Relaxed crystal structures

Ba3UO6 (Fm-3m), relaxed in r2SCAN:
{"group": "Fm-3m", "cell": {"a": 9.157}, "sites": [["Ba", "8c", 0.25, 0.25, 0.25], ["Ba", "4b", 0.5, 0.5, 0.5], ["U", "4a", 0, 0, 0], ["O", "24e", 0.2264, 0, 0]]}

Cs2UO4 (I4/mmm), relaxed in r2SCAN+U:
{"group": "I4/mmm", "cell": {"a": 4.409, "c": 14.962}, "sites": [["Cs", "4e", 0, 0, 0.3447], ["U", "2a", 0, 0, 0], ["O", "4c", 0, 0.5, 0], ["O", "4e", 0, 0, 0.1284]]}
